Relaxed crystal structures

Ti3Cd2 (I4/mmm), relaxed in r2SCAN+rVV10:
{"group": "I4/mmm", "cell": {"a": 2.883, "c": 21.938}, "sites": [["Ti", "2a", 0, 0, 0], ["Ti", "4e", 0, 0, 0.4081], ["Cd", "4e", 0, 0, 0.1959]]}

NaRhCd3 (P-3m1), relaxed in r2SCAN+rVV10:
{"group": "P-3m1", "cell": {"a": 5.623, "c": 7.978}, "sites": [["Na", "2d", "1/3", "2/3", 0.4577], ["Rh", "2d", "1/3", "2/3", 0.1136], ["Cd", "6i", 0.834, 0.166, 0.1749]]}

Li2RhCdIn (R3m), relaxed in r2SCAN+rVV10:
{"group": "R3m", "cell": {"a": 4.457, "c": 14.435}, "sites": [["Rh", "3a", 0, 0, 0], ["Li", "3a", 0, 0, 0.1894], ["In", "3a", 0, 0, 0.3887], ["Cd", "3a", 0, 0, 0.5969], ["Li", "3a", 0, 0, 0.8011]]}

Li2RuCdSn (R3m), relaxed in r2SCAN+rVV10:
{"group": "R3m", "cell": {"a": 4.416, "c": 14.789}, "sites": [["Ru", "3a", 0, 0, 0], ["Li", "3a", 0, 0, 0.1871], ["Sn", "3a", 0, 0, 0.383], ["Cd", "3a", 0, 0, 0.5899], ["Li", "3a", 0, 0, 0.796]]}

Li2RhCdSn (R3m), relaxed in r2SCAN+rVV10:
{"group": "R3m", "cell": {"a": 4.473, "c": 14.293}, "sites": [["Rh", "3a", 0, 0, 0], ["Li", "3a", 0, 0, 0.1845], ["Sn", "3a", 0, 0, 0.382], ["Cd", "3a", 0, 0, 0.5922], ["Li", "3a", 0, 0, 0.798]]}

Li2RhIn (Pmmm), relaxed in r2SCAN+rVV10:
{"group": "Pmmm", "cell": {"a": 3.182, "b": 4.332, "c": 4.474}, "sites": [["Rh", "1a", 0, 0, 0], ["In", "1f", 0.5, 0.5, 0], ["Li", "1g", 0, 0.5, 0.5], ["Li", "1d", 0.5, 0, 0.5]]}

Li9Rh4Cd2In5 (Pmm2), relaxed in r2SCAN+rVV10:
{"group": "Pmm2", "cell": {"a": 3.225, "b": 4.512, "c": 22.466}, "sites": [["Rh", "1a", 0, 0, 0], ["In", "1c", 0.5, 0, 0.0942], ["Rh", "1a", 0, 0, 0.1898], ["In", "1c", 0.5, 0, 0.2847], ["Rh", "1a", 0, 0, 0.3855], ["In", "1c", 0.5, 0, 0.4875], ["Rh", "1a", 0, 0, 0.5822], ["In", "1c", 0.5, 0, 0.6785], ["Cd", "1a", 0, 0, 0.7931], ["Cd", "1c", 0.5, 0, 0.9029], ["Li", "1d", 0.5, 0.5, -0.0077], ["Li", "1b", 0, 0.5, 0.0867], ["Li", "1d", 0.5, 0.5, 0.1869], ["Li", "1b", 0, 0.5, 0.2812], ["In", "1d", 0.5, 0.5, 0.3874], ["Li", "1b", 0, 0.5, 0.4955], ["Li", "1d", 0.5, 0.5, 0.5892], ["Li", "1b", 0, 0.5, 0.6858], ["Li", "1d", 0.5, 0.5, 0.7861], ["Li", "1b", 0, 0.5, 0.8932]]}

Na2RhCdIn (R3m), relaxed in r2SCAN+rVV10:
{"group": "R3m", "cell": {"a": 4.634, "c": 16.278}, "sites": [["Rh", "3a", 0, 0, 0], ["Na", "3a", 0, 0, 0.1874], ["In", "3a", 0, 0, 0.3747], ["Cd", "3a", 0, 0, 0.6145], ["Na", "3a", 0, 0, 0.8046]]}

Li9Rh4Cd2In5 (R3m), relaxed in r2SCAN+rVV10:
{"group": "R3m", "cell": {"a": 4.476, "c": 56.46}, "sites": [["Rh", "3a", 0, 0, 0], ["Cd", "3a", 0, 0, 0.3469], ["Li", "3a", 0, 0, 0.7009], ["Li", "3a", 0, 0, 0.0473], ["In", "3a", 0, 0, 0.4002], ["Rh", "3a", 0, 0, 0.7492], ["In", "3a", 0, 0, 0.0985], ["Li", "3a", 0, 0, 0.452], ["Li", "3a", 0, 0, 0.7978], ["Cd", "3a", 0, 0, 0.1509], ["Rh", "3a", 0, 0, 0.5016], ["In", "3a", 0, 0, 0.8484], ["Li", "3a", 0, 0, 0.2024], ["Li", "3a", 0, 0, 0.5499], ["In", "3a", 0, 0, 0.9028], ["Rh", "3a", 0, 0, 0.2521], ["In", "3a", 0, 0, 0.6016], ["Li", "3a", 0, 0, 0.9533], ["Li", "3a", 0, 0, 0.2996], ["Li", "3a", 0, 0, 0.6542]]}

Li4Rh2Cd3Sn (R3m), relaxed in r2SCAN+rVV10:
{"group": "R3m", "cell": {"a": 4.47, "c": 28.467}, "sites": [["Rh", "3a", 0, 0, 0], ["Sn", "3a", 0, 0, 0.6912], ["Li", "3a", 0, 0, 0.3977], ["Li", "3a", 0, 0, 0.0942], ["Cd", "3a", 0, 0, 0.7993], ["Rh", "3a", 0, 0, 0.4963], ["Cd", "3a", 0, 0, 0.1935], ["Li", "3a", 0, 0, 0.9001], ["Li", "3a", 0, 0, 0.5914], ["Cd", "3a", 0, 0, 0.2946]]}

Li2RhCdIn (R-3m), relaxed in r2SCAN+rVV10:
{"group": "R-3m", "cell": {"a": 4.48, "c": 28.496}, "sites": [["Rh", "3a", 0, 0, 0], ["Rh", "3b", 0, 0, 0.5], ["In", "6c", 0, 0, 0.3017], ["Cd", "6c", 0, 0, 0.1968], ["Li", "6c", 0, 0, 0.4037], ["Li", "6c", 0, 0, 0.0972]]}

Li2RhCdIn (R-3m), relaxed in r2SCAN:
{"group": "R-3m", "cell": {"a": 4.498, "c": 28.676}, "sites": [["Rh", "3a", 0, 0, 0], ["Rh", "3b", 0, 0, 0.5], ["In", "6c", 0, 0, 0.3019], ["Cd", "6c", 0, 0, 0.1967], ["Li", "6c", 0, 0, 0.4037], ["Li", "6c", 0, 0, 0.0971]]}
